Relaxed structures from a DFT study of these cases:
- a 2-atom Sn cluster on Cu(111)
- a single Sn adatom on Cu(111)
- a 3-atom Sn cluster on Cu(111)
- a 4-atom Sn cluster on Cu(111)

They can include metastable forms and reference structures, such as a clean host or a free molecule. Learned potentials proposed many of the starting structures, and made any amorphous part.

A slab (Cu64Sn3), relaxed in PBEsol with the first 32 atoms held:
67
Lattice="10.08 0 0 5.04 8.7295 0 0 0 24.7222" pbc="T T F"
Cu 1.26 0.728 2.002
Cu 3.78 0.728 2.002
Cu 6.3 0.728 2.002
Cu 8.82 0.728 2.002
Cu 2.52 2.91 2.002
Cu 5.04 2.91 2.002
Cu 7.56 2.91 2.002
Cu 10.08 2.91 2.002
Cu 3.78 5.093 2.002
Cu 6.3 5.093 2.002
Cu 8.82 5.093 2.002
Cu 11.34 5.093 2.002
Cu 5.04 7.275 2.002
Cu 7.56 7.275 2.002
Cu 10.08 7.275 2.002
Cu 12.6 7.275 2.002
Cu 2.52 1.455 4.06
Cu 5.04 1.455 4.06
Cu 7.56 1.455 4.06
Cu 10.08 1.455 4.06
Cu 3.78 3.637 4.06
Cu 6.3 3.637 4.06
Cu 8.82 3.637 4.06
Cu 11.34 3.637 4.06
Cu 5.04 5.819 4.06
Cu 7.56 5.819 4.06
Cu 10.08 5.819 4.06
Cu 12.6 5.819 4.06
Cu 6.3 8.002 4.06
Cu 8.82 8.002 4.06
Cu 11.34 8.002 4.06
Cu 13.861 8.002 4.06
Cu 7.559 -0.001 6.094
Cu 1.26 2.183 6.103
Cu 3.784 2.188 6.086
Cu 6.3 2.172 6.1
Cu 8.816 2.188 6.086
Cu 2.527 4.366 6.086
Cu 5.035 4.362 6.114
Cu 7.565 4.362 6.113
Cu 10.073 4.366 6.086
Cu 11.34 6.549 6.094
Cu 6.3 6.553 6.113
Cu 8.829 6.552 6.099
Cu 13.851 6.552 6.099
Cu 5.043 8.723 6.086
Cu 7.557 8.723 6.086
Cu 10.082 8.729 6.094
Cu 1.26 0.73 8.127
Cu 3.73 0.757 8.094
Cu 8.87 0.756 8.095
Cu 2.518 2.909 8.127
Cu 10.083 2.909 8.127
Cu 11.34 5.035 8.095
Cu 6.3 5.092 8.124
Cu 6.299 0.746 8.167
Cu 5.035 2.909 8.154
Cu 7.565 2.908 8.154
Cu 3.776 5.089 8.154
Cu 8.824 5.088 8.154
Cu 5.042 7.28 8.153
Cu 7.559 7.28 8.154
Cu 10.064 7.266 8.167
Cu 12.617 7.267 8.168
Sn 4.767 0.156 10.351
Sn 7.827 0.162 10.351
Sn 11.342 6.238 10.35

A slab (Cu64Sn3), relaxed in RPBE with the first 32 atoms held:
67
Lattice="10.3891 0 0 5.1946 8.9972 0 0 0 25.4805" pbc="T T F"
Cu 1.299 0.75 2.063
Cu 3.896 0.75 2.063
Cu 6.493 0.75 2.063
Cu 9.091 0.75 2.063
Cu 2.598 2.999 2.063
Cu 5.194 2.999 2.063
Cu 7.792 2.999 2.063
Cu 10.389 2.999 2.063
Cu 3.896 5.249 2.063
Cu 6.493 5.249 2.063
Cu 9.091 5.249 2.063
Cu 11.688 5.249 2.063
Cu 5.194 7.498 2.063
Cu 7.792 7.498 2.063
Cu 10.389 7.498 2.063
Cu 12.987 7.498 2.063
Cu 2.598 1.5 4.184
Cu 5.194 1.5 4.184
Cu 7.792 1.5 4.184
Cu 10.389 1.5 4.184
Cu 3.896 3.749 4.184
Cu 6.493 3.749 4.184
Cu 9.091 3.749 4.184
Cu 11.688 3.749 4.184
Cu 5.194 5.998 4.184
Cu 7.792 5.998 4.184
Cu 10.389 5.998 4.184
Cu 12.987 5.998 4.184
Cu 6.493 8.248 4.184
Cu 9.091 8.248 4.184
Cu 11.688 8.248 4.184
Cu 14.286 8.248 4.184
Cu 2.585 0.003 6.274
Cu 5.179 0 6.274
Cu 1.294 2.238 6.273
Cu 3.885 2.244 6.267
Cu 6.482 2.245 6.276
Cu 9.092 2.239 6.283
Cu 2.589 4.486 6.274
Cu 5.185 4.492 6.276
Cu 7.787 4.496 6.267
Cu 10.384 4.482 6.283
Cu 11.687 6.748 6.271
Cu 6.484 6.756 6.283
Cu 9.073 6.753 6.283
Cu 14.279 6.754 6.269
Cu 12.988 8.99 6.269
Cu 15.581 8.996 6.265
Cu 6.488 0.748 8.349
Cu 3.891 5.246 8.349
Cu 1.291 0.746 8.375
Cu 3.931 0.739 8.377
Cu 9.046 0.757 8.377
Cu 2.605 3.036 8.377
Cu 5.202 3.004 8.374
Cu 7.786 3.004 8.358
Cu 10.388 2.994 8.409
Cu 6.494 5.242 8.358
Cu 9.084 5.245 8.357
Cu 11.678 5.252 8.358
Cu 5.178 7.457 8.377
Cu 7.787 7.5 8.409
Cu 10.386 7.489 8.358
Cu 12.972 7.49 8.376
Sn 2.651 1.536 10.586
Sn 15.473 8.938 10.591
Sn 1.29 0.707 12.973

A slab (Cu64Sn3), relaxed in PBEsol with the first 32 atoms held:
67
Lattice="10.08 0 0 5.04 8.7295 0 0 0 24.7222" pbc="T T F"
Cu 1.26 0.728 2.002
Cu 3.78 0.728 2.002
Cu 6.3 0.728 2.002
Cu 8.82 0.728 2.002
Cu 2.52 2.91 2.002
Cu 5.04 2.91 2.002
Cu 7.56 2.91 2.002
Cu 10.08 2.91 2.002
Cu 3.78 5.093 2.002
Cu 6.3 5.093 2.002
Cu 8.82 5.093 2.002
Cu 11.34 5.093 2.002
Cu 5.04 7.275 2.002
Cu 7.56 7.275 2.002
Cu 10.08 7.275 2.002
Cu 12.6 7.275 2.002
Cu 2.52 1.455 4.06
Cu 5.04 1.455 4.06
Cu 7.56 1.455 4.06
Cu 10.08 1.455 4.06
Cu 3.78 3.637 4.06
Cu 6.3 3.637 4.06
Cu 8.82 3.637 4.06
Cu 11.34 3.637 4.06
Cu 5.04 5.819 4.06
Cu 7.56 5.819 4.06
Cu 10.08 5.819 4.06
Cu 12.6 5.819 4.06
Cu 6.3 8.002 4.06
Cu 8.82 8.002 4.06
Cu 11.34 8.002 4.06
Cu 13.861 8.002 4.06
Cu 0.014 0.007 6.079
Cu 2.531 0.009 6.087
Cu 5.052 0.009 6.09
Cu 7.578 0.004 6.087
Cu 1.274 2.187 6.087
Cu 3.792 2.188 6.083
Cu 6.31 2.19 6.101
Cu 8.842 2.188 6.099
Cu 2.534 4.369 6.091
Cu 5.053 4.368 6.101
Cu 7.578 4.374 6.09
Cu 10.097 4.362 6.105
Cu 3.793 6.559 6.086
Cu 6.317 6.562 6.099
Cu 8.827 6.562 6.105
Cu 11.363 6.559 6.097
Cu 1.274 0.736 8.116
Cu 3.84 0.725 8.119
Cu 6.318 0.737 8.116
Cu 8.798 0.75 8.12
Cu 5.063 2.922 8.146
Cu 7.576 2.928 8.124
Cu 2.548 2.962 8.12
Cu 3.798 5.102 8.116
Cu 6.324 5.096 8.124
Cu 8.837 5.101 8.124
Cu 11.353 5.109 8.124
Cu 5.049 7.242 8.118
Cu 10.102 7.277 8.124
Cu 12.614 7.282 8.144
Cu 10.102 2.917 8.17
Cu 7.577 7.29 8.171
Sn 2.622 1.513 10.263
Sn 15.008 8.663 10.269
Sn 1.285 0.677 12.593

A slab (Cu64Sn4), relaxed in r2SCAN+rVV10 with the first 32 atoms held:
68
Lattice="10.0709 0 0 5.0354 8.7217 0 0 0 24.7" pbc="T T F"
Cu 1.259 0.727 2
Cu 3.777 0.727 2
Cu 6.294 0.727 2
Cu 8.812 0.727 2
Cu 2.518 2.907 2
Cu 5.035 2.907 2
Cu 7.553 2.907 2
Cu 10.071 2.907 2
Cu 3.777 5.088 2
Cu 6.294 5.088 2
Cu 8.812 5.088 2
Cu 11.33 5.088 2
Cu 5.035 7.268 2
Cu 7.553 7.268 2
Cu 10.071 7.268 2
Cu 12.589 7.268 2
Cu 2.518 1.454 4.056
Cu 5.035 1.454 4.056
Cu 7.553 1.454 4.056
Cu 10.071 1.454 4.056
Cu 3.777 3.634 4.056
Cu 6.294 3.634 4.056
Cu 8.812 3.634 4.056
Cu 11.33 3.634 4.056
Cu 5.035 5.814 4.056
Cu 7.553 5.814 4.056
Cu 10.071 5.814 4.056
Cu 12.589 5.814 4.056
Cu 6.294 7.995 4.056
Cu 8.812 7.995 4.056
Cu 11.33 7.995 4.056
Cu 13.848 7.995 4.056
Cu 0.008 0.008 6.093
Cu 2.525 0.006 6.094
Cu 5.03 0.008 6.092
Cu 7.56 0.004 6.093
Cu 1.268 2.18 6.094
Cu 3.778 2.179 6.096
Cu 6.3 2.18 6.074
Cu 8.814 2.179 6.086
Cu 2.519 4.357 6.094
Cu 5.033 4.366 6.083
Cu 7.552 4.367 6.099
Cu 10.078 4.368 6.086
Cu 6.292 6.547 6.081
Cu 8.821 6.544 6.074
Cu 11.334 6.542 6.094
Cu 13.845 6.547 6.125
Cu 1.252 0.718 8.149
Cu 8.824 0.74 8.14
Cu 6.33 0.756 8.116
Cu 5.089 2.934 8.098
Cu 7.567 2.921 8.116
Cu 10.042 2.933 8.097
Cu 3.788 5.093 8.146
Cu 6.303 5.09 8.124
Cu 8.813 5.082 8.117
Cu 11.33 5.087 8.141
Cu 7.561 7.219 8.092
Cu 10.069 7.238 8.119
Cu 5.043 7.266 8.144
Cu 3.788 0.729 8.175
Cu 2.524 2.93 8.152
Cu 12.583 7.28 8.164
Sn 11.035 2.334 10.385
Sn 3.989 2.464 10.403
Sn 7.433 8.392 10.4
Sn 10.482 8.507 10.396

A slab (Cu64Sn4), relaxed in r2SCAN+rVV10 with the first 32 atoms held:
68
Lattice="10.0709 0 0 5.0354 8.7217 0 0 0 24.7" pbc="T T F"
Cu 1.259 0.727 2
Cu 3.777 0.727 2
Cu 6.294 0.727 2
Cu 8.812 0.727 2
Cu 2.518 2.907 2
Cu 5.035 2.907 2
Cu 7.553 2.907 2
Cu 10.071 2.907 2
Cu 3.777 5.088 2
Cu 6.294 5.088 2
Cu 8.812 5.088 2
Cu 11.33 5.088 2
Cu 5.035 7.268 2
Cu 7.553 7.268 2
Cu 10.071 7.268 2
Cu 12.589 7.268 2
Cu 2.518 1.454 4.056
Cu 5.035 1.454 4.056
Cu 7.553 1.454 4.056
Cu 10.071 1.454 4.056
Cu 3.777 3.634 4.056
Cu 6.294 3.634 4.056
Cu 8.812 3.634 4.056
Cu 11.33 3.634 4.056
Cu 5.035 5.814 4.056
Cu 7.553 5.814 4.056
Cu 10.071 5.814 4.056
Cu 12.589 5.814 4.056
Cu 6.294 7.995 4.056
Cu 8.812 7.995 4.056
Cu 11.33 7.995 4.056
Cu 13.848 7.995 4.056
Cu 0.012 0.009 6.095
Cu 2.532 0.014 6.074
Cu 5.056 0.005 6.104
Cu 7.569 0.009 6.116
Cu 1.275 2.186 6.069
Cu 3.786 2.187 6.077
Cu 6.313 2.197 6.092
Cu 8.822 2.191 6.086
Cu 2.527 4.369 6.092
Cu 5.059 4.374 6.088
Cu 7.564 4.371 6.091
Cu 10.08 4.371 6.088
Cu 3.792 6.549 6.087
Cu 6.307 6.539 6.09
Cu 8.821 6.542 6.088
Cu 11.344 6.548 6.117
Cu 1.283 0.744 8.113
Cu 3.792 0.738 8.12
Cu 6.308 0.734 8.15
Cu 8.838 0.739 8.145
Cu 2.529 2.905 8.112
Cu 5.007 2.891 8.095
Cu 7.581 2.888 8.148
Cu 10.13 2.889 8.092
Cu 3.766 5.074 8.116
Cu 8.854 5.108 8.145
Cu 11.344 5.085 8.147
Cu 5.06 7.306 8.129
Cu 7.572 7.332 8.089
Cu 10.09 7.283 8.148
Cu 6.311 5.096 8.168
Cu 12.621 7.268 8.166
Sn 6.119 3.352 10.393
Sn 9.148 3.494 10.385
Sn 4.652 6.018 10.407
Sn 7.693 6.157 10.392

A slab (Cu64Sn4), relaxed in r2SCAN+rVV10 with the first 32 atoms held:
68
Lattice="10.0709 0 0 5.0354 8.7217 0 0 0 24.7" pbc="T T F"
Cu 1.259 0.727 2
Cu 3.777 0.727 2
Cu 6.294 0.727 2
Cu 8.812 0.727 2
Cu 2.518 2.907 2
Cu 5.035 2.907 2
Cu 7.553 2.907 2
Cu 10.071 2.907 2
Cu 3.777 5.088 2
Cu 6.294 5.088 2
Cu 8.812 5.088 2
Cu 11.33 5.088 2
Cu 5.035 7.268 2
Cu 7.553 7.268 2
Cu 10.071 7.268 2
Cu 12.589 7.268 2
Cu 2.518 1.454 4.056
Cu 5.035 1.454 4.056
Cu 7.553 1.454 4.056
Cu 10.071 1.454 4.056
Cu 3.777 3.634 4.056
Cu 6.294 3.634 4.056
Cu 8.812 3.634 4.056
Cu 11.33 3.634 4.056
Cu 5.035 5.814 4.056
Cu 7.553 5.814 4.056
Cu 10.071 5.814 4.056
Cu 12.589 5.814 4.056
Cu 6.294 7.995 4.056
Cu 8.812 7.995 4.056
Cu 11.33 7.995 4.056
Cu 13.848 7.995 4.056
Cu 2.517 0.003 6.106
Cu 5.049 0.008 6.102
Cu 7.553 0.009 6.097
Cu 10.055 0.009 6.102
Cu 1.257 2.173 6.076
Cu 3.775 2.174 6.077
Cu 6.301 2.176 6.096
Cu 8.802 2.176 6.097
Cu 7.553 4.343 6.102
Cu 2.517 4.36 6.096
Cu 5.041 4.364 6.076
Cu 10.065 4.364 6.076
Cu 3.781 6.544 6.077
Cu 6.29 6.539 6.106
Cu 8.815 6.539 6.107
Cu 11.324 6.545 6.076
Cu 1.265 0.725 8.14
Cu 3.769 0.725 8.141
Cu 2.514 2.91 8.11
Cu 4.979 2.938 8.075
Cu 10.122 2.937 8.075
Cu 3.772 5.085 8.11
Cu 6.289 5.094 8.14
Cu 8.814 5.092 8.141
Cu 11.332 5.086 8.11
Cu 12.589 7.206 8.076
Cu 5.039 7.263 8.14
Cu 7.553 7.267 8.123
Cu 10.067 7.261 8.142
Cu 6.275 0.712 8.191
Cu 8.833 0.717 8.196
Cu 7.546 2.93 8.196
Sn 5.925 2.363 10.32
Sn 9.146 2.404 10.319
Sn 12.605 8.316 10.32
Sn 7.549 1.454 12.567

A slab (Cu64Sn4), relaxed in r2SCAN+rVV10 with the first 32 atoms held:
68
Lattice="10.0709 0 0 5.0354 8.7217 0 0 0 24.7" pbc="T T F"
Cu 1.259 0.727 2
Cu 3.777 0.727 2
Cu 6.294 0.727 2
Cu 8.812 0.727 2
Cu 2.518 2.907 2
Cu 5.035 2.907 2
Cu 7.553 2.907 2
Cu 10.071 2.907 2
Cu 3.777 5.088 2
Cu 6.294 5.088 2
Cu 8.812 5.088 2
Cu 11.33 5.088 2
Cu 5.035 7.268 2
Cu 7.553 7.268 2
Cu 10.071 7.268 2
Cu 12.589 7.268 2
Cu 2.518 1.454 4.056
Cu 5.035 1.454 4.056
Cu 7.553 1.454 4.056
Cu 10.071 1.454 4.056
Cu 3.777 3.634 4.056
Cu 6.294 3.634 4.056
Cu 8.812 3.634 4.056
Cu 11.33 3.634 4.056
Cu 5.035 5.814 4.056
Cu 7.553 5.814 4.056
Cu 10.071 5.814 4.056
Cu 12.589 5.814 4.056
Cu 6.294 7.995 4.056
Cu 8.812 7.995 4.056
Cu 11.33 7.995 4.056
Cu 13.848 7.995 4.056
Cu 0.012 0.013 6.084
Cu 2.525 0.008 6.083
Cu 5.048 0.007 6.077
Cu 7.571 0.008 6.084
Cu 3.785 2.19 6.083
Cu 6.31 2.191 6.084
Cu 8.835 2.193 6.098
Cu 11.33 2.193 6.098
Cu 2.523 4.364 6.084
Cu 5.047 4.37 6.117
Cu 7.571 4.364 6.084
Cu 10.082 4.354 6.098
Cu 3.791 6.546 6.116
Cu 6.304 6.546 6.115
Cu 8.823 6.543 6.083
Cu 11.343 6.543 6.082
Cu 1.319 0.711 8.118
Cu 3.809 0.723 8.109
Cu 6.29 0.724 8.109
Cu 8.78 0.713 8.12
Cu 2.575 2.883 8.117
Cu 5.049 2.906 8.119
Cu 7.525 2.885 8.119
Cu 8.829 5.147 8.118
Cu 11.338 5.148 8.117
Cu 7.573 7.279 8.118
Cu 10.084 7.297 8.109
Cu 12.595 7.28 8.119
Cu 10.085 2.915 8.219
Cu 3.785 5.092 8.165
Cu 6.311 5.092 8.164
Cu 5.048 7.279 8.163
Sn 10.091 1.045 10.32
Sn 8.466 3.855 10.319
Sn 11.715 3.857 10.317
Sn 10.096 2.924 12.552

A slab (Cu64Sn4), relaxed in RPBE with the first 32 atoms held:
68
Lattice="10.3891 0 0 5.1946 8.9972 0 0 0 25.4805" pbc="T T F"
Cu 1.299 0.75 2.063
Cu 3.896 0.75 2.063
Cu 6.493 0.75 2.063
Cu 9.091 0.75 2.063
Cu 2.598 2.999 2.063
Cu 5.194 2.999 2.063
Cu 7.792 2.999 2.063
Cu 10.389 2.999 2.063
Cu 3.896 5.249 2.063
Cu 6.493 5.249 2.063
Cu 9.091 5.249 2.063
Cu 11.688 5.249 2.063
Cu 5.194 7.498 2.063
Cu 7.792 7.498 2.063
Cu 10.389 7.498 2.063
Cu 12.987 7.498 2.063
Cu 2.598 1.5 4.184
Cu 5.194 1.5 4.184
Cu 7.792 1.5 4.184
Cu 10.389 1.5 4.184
Cu 3.896 3.749 4.184
Cu 6.493 3.749 4.184
Cu 9.091 3.749 4.184
Cu 11.688 3.749 4.184
Cu 5.194 5.998 4.184
Cu 7.792 5.998 4.184
Cu 10.389 5.998 4.184
Cu 12.987 5.998 4.184
Cu 6.493 8.248 4.184
Cu 9.091 8.248 4.184
Cu 11.688 8.248 4.184
Cu 14.286 8.248 4.184
Cu 0.007 0.006 6.278
Cu 2.6 0.006 6.283
Cu 5.183 0.007 6.278
Cu 7.793 0.004 6.277
Cu 1.306 2.245 6.282
Cu 3.892 2.245 6.284
Cu 6.491 2.245 6.262
Cu 9.091 2.246 6.269
Cu 2.595 4.49 6.278
Cu 5.188 4.498 6.268
Cu 7.786 4.502 6.277
Cu 10.393 4.5 6.269
Cu 11.685 6.747 6.278
Cu 6.49 6.753 6.267
Cu 9.095 6.752 6.262
Cu 14.279 6.752 6.305
Cu 10.356 3.019 8.348
Cu 1.282 0.737 8.408
Cu 3.901 0.748 8.429
Cu 6.521 0.774 8.37
Cu 9.094 0.76 8.382
Cu 2.597 3.021 8.409
Cu 5.238 3.021 8.355
Cu 7.798 3.01 8.352
Cu 6.496 5.246 8.358
Cu 9.084 5.238 8.352
Cu 11.681 5.243 8.381
Cu 3.902 5.252 8.385
Cu 7.794 7.447 8.353
Cu 5.195 7.491 8.385
Cu 10.382 7.465 8.374
Cu 12.975 7.505 8.402
Sn 11.396 2.403 10.7
Sn 4.089 2.515 10.727
Sn 7.671 8.689 10.727
Sn 10.768 8.792 10.712

A slab (Cu64Sn4), relaxed in PBEsol with the first 32 atoms held:
68
Lattice="10.08 0 0 5.04 8.7295 0 0 0 24.7222" pbc="T T F"
Cu 1.26 0.728 2.002
Cu 3.78 0.728 2.002
Cu 6.3 0.728 2.002
Cu 8.82 0.728 2.002
Cu 2.52 2.91 2.002
Cu 5.04 2.91 2.002
Cu 7.56 2.91 2.002
Cu 10.08 2.91 2.002
Cu 3.78 5.093 2.002
Cu 6.3 5.093 2.002
Cu 8.82 5.093 2.002
Cu 11.34 5.093 2.002
Cu 5.04 7.275 2.002
Cu 7.56 7.275 2.002
Cu 10.08 7.275 2.002
Cu 12.6 7.275 2.002
Cu 2.52 1.455 4.06
Cu 5.04 1.455 4.06
Cu 7.56 1.455 4.06
Cu 10.08 1.455 4.06
Cu 3.78 3.637 4.06
Cu 6.3 3.637 4.06
Cu 8.82 3.637 4.06
Cu 11.34 3.637 4.06
Cu 5.04 5.819 4.06
Cu 7.56 5.819 4.06
Cu 10.08 5.819 4.06
Cu 12.6 5.819 4.06
Cu 6.3 8.002 4.06
Cu 8.82 8.002 4.06
Cu 11.34 8.002 4.06
Cu 13.861 8.002 4.06
Cu 0.004 0.005 6.098
Cu 2.523 0.004 6.097
Cu 5.032 0.005 6.096
Cu 7.564 0.001 6.098
Cu 1.265 2.18 6.097
Cu 3.778 2.18 6.098
Cu 6.302 2.18 6.077
Cu 8.818 2.178 6.089
Cu 2.518 4.36 6.098
Cu 5.034 4.369 6.088
Cu 7.555 4.368 6.102
Cu 10.083 4.37 6.089
Cu 8.825 6.548 6.077
Cu 11.341 6.545 6.099
Cu 6.294 6.551 6.086
Cu 13.855 6.551 6.129
Cu 6.331 0.754 8.12
Cu 5.089 2.934 8.102
Cu 7.567 2.921 8.122
Cu 10.043 2.933 8.099
Cu 6.302 5.091 8.128
Cu 8.815 5.083 8.121
Cu 11.335 5.087 8.148
Cu 7.564 7.221 8.099
Cu 10.072 7.239 8.123
Cu 1.246 0.716 8.153
Cu 3.785 0.726 8.175
Cu 8.826 0.737 8.15
Cu 2.52 2.93 8.155
Cu 3.786 5.093 8.153
Cu 5.043 7.27 8.152
Cu 12.588 7.283 8.17
Sn 11.042 2.337 10.377
Sn 3.986 2.456 10.397
Sn 7.439 8.405 10.397
Sn 10.485 8.509 10.386

A slab (Cu64Sn4), relaxed in RPBE with the first 32 atoms held:
68
Lattice="10.3891 0 0 5.1946 8.9972 0 0 0 25.4805" pbc="T T F"
Cu 1.299 0.75 2.063
Cu 3.896 0.75 2.063
Cu 6.493 0.75 2.063
Cu 9.091 0.75 2.063
Cu 2.598 2.999 2.063
Cu 5.194 2.999 2.063
Cu 7.792 2.999 2.063
Cu 10.389 2.999 2.063
Cu 3.896 5.249 2.063
Cu 6.493 5.249 2.063
Cu 9.091 5.249 2.063
Cu 11.688 5.249 2.063
Cu 5.194 7.498 2.063
Cu 7.792 7.498 2.063
Cu 10.389 7.498 2.063
Cu 12.987 7.498 2.063
Cu 2.598 1.5 4.184
Cu 5.194 1.5 4.184
Cu 7.792 1.5 4.184
Cu 10.389 1.5 4.184
Cu 3.896 3.749 4.184
Cu 6.493 3.749 4.184
Cu 9.091 3.749 4.184
Cu 11.688 3.749 4.184
Cu 5.194 5.998 4.184
Cu 7.792 5.998 4.184
Cu 10.389 5.998 4.184
Cu 12.987 5.998 4.184
Cu 6.493 8.248 4.184
Cu 9.091 8.248 4.184
Cu 11.688 8.248 4.184
Cu 14.286 8.248 4.184
Cu 2.598 0.005 6.287
Cu 5.213 0.011 6.289
Cu 7.792 0.011 6.287
Cu 10.37 0.011 6.289
Cu 3.9 2.244 6.264
Cu 6.502 2.243 6.287
Cu 9.08 2.244 6.287
Cu 11.683 2.244 6.264
Cu 2.597 4.499 6.275
Cu 5.201 4.498 6.264
Cu 7.792 4.477 6.289
Cu 10.382 4.498 6.264
Cu 6.489 6.746 6.287
Cu 9.094 6.745 6.287
Cu 11.685 6.754 6.263
Cu 14.288 6.754 6.263
Cu 2.597 3.004 8.348
Cu 5.142 3.03 8.334
Cu 10.44 3.028 8.335
Cu 3.891 5.246 8.348
Cu 11.692 5.246 8.348
Cu 12.986 7.438 8.334
Cu 1.309 0.749 8.379
Cu 3.888 0.749 8.382
Cu 6.489 5.257 8.38
Cu 9.093 5.255 8.382
Cu 5.199 7.492 8.381
Cu 7.792 7.498 8.362
Cu 10.384 7.489 8.38
Cu 6.473 0.735 8.457
Cu 9.113 0.74 8.458
Cu 7.787 3.024 8.457
Sn 6.14 2.431 10.645
Sn 9.418 2.463 10.644
Sn 12.999 8.603 10.643
Sn 7.79 1.498 12.933

A slab (Cu64Sn4), relaxed in PBEsol with the first 32 atoms held:
68
Lattice="10.08 0 0 5.04 8.7295 0 0 0 24.7222" pbc="T T F"
Cu 1.26 0.728 2.002
Cu 3.78 0.728 2.002
Cu 6.3 0.728 2.002
Cu 8.82 0.728 2.002
Cu 2.52 2.91 2.002
Cu 5.04 2.91 2.002
Cu 7.56 2.91 2.002
Cu 10.08 2.91 2.002
Cu 3.78 5.093 2.002
Cu 6.3 5.093 2.002
Cu 8.82 5.093 2.002
Cu 11.34 5.093 2.002
Cu 5.04 7.275 2.002
Cu 7.56 7.275 2.002
Cu 10.08 7.275 2.002
Cu 12.6 7.275 2.002
Cu 2.52 1.455 4.06
Cu 5.04 1.455 4.06
Cu 7.56 1.455 4.06
Cu 10.08 1.455 4.06
Cu 3.78 3.637 4.06
Cu 6.3 3.637 4.06
Cu 8.82 3.637 4.06
Cu 11.34 3.637 4.06
Cu 5.04 5.819 4.06
Cu 7.56 5.819 4.06
Cu 10.08 5.819 4.06
Cu 12.6 5.819 4.06
Cu 6.3 8.002 4.06
Cu 8.82 8.002 4.06
Cu 11.34 8.002 4.06
Cu 13.861 8.002 4.06
Cu 2.521 0.004 6.11
Cu 5.054 0.008 6.106
Cu 7.56 0.008 6.101
Cu 10.066 0.009 6.106
Cu 1.26 2.176 6.081
Cu 3.78 2.176 6.081
Cu 6.307 2.178 6.1
Cu 8.812 2.179 6.101
Cu 7.56 4.348 6.107
Cu 2.52 4.365 6.099
Cu 5.045 4.368 6.081
Cu 10.074 4.368 6.081
Cu 6.296 6.546 6.11
Cu 8.823 6.545 6.11
Cu 3.786 6.55 6.081
Cu 11.334 6.55 6.081
Cu 1.268 0.728 8.145
Cu 3.775 0.728 8.147
Cu 2.52 2.913 8.116
Cu 4.985 2.942 8.081
Cu 10.135 2.94 8.081
Cu 3.776 5.09 8.116
Cu 6.295 5.099 8.145
Cu 8.823 5.096 8.147
Cu 11.343 5.09 8.116
Cu 12.6 7.211 8.081
Cu 5.042 7.27 8.146
Cu 7.56 7.274 8.126
Cu 10.077 7.268 8.145
Cu 6.282 0.714 8.197
Cu 8.841 0.719 8.198
Cu 7.555 2.932 8.197
Sn 5.939 2.368 10.318
Sn 9.156 2.401 10.318
Sn 12.616 8.327 10.318
Sn 7.558 1.455 12.562
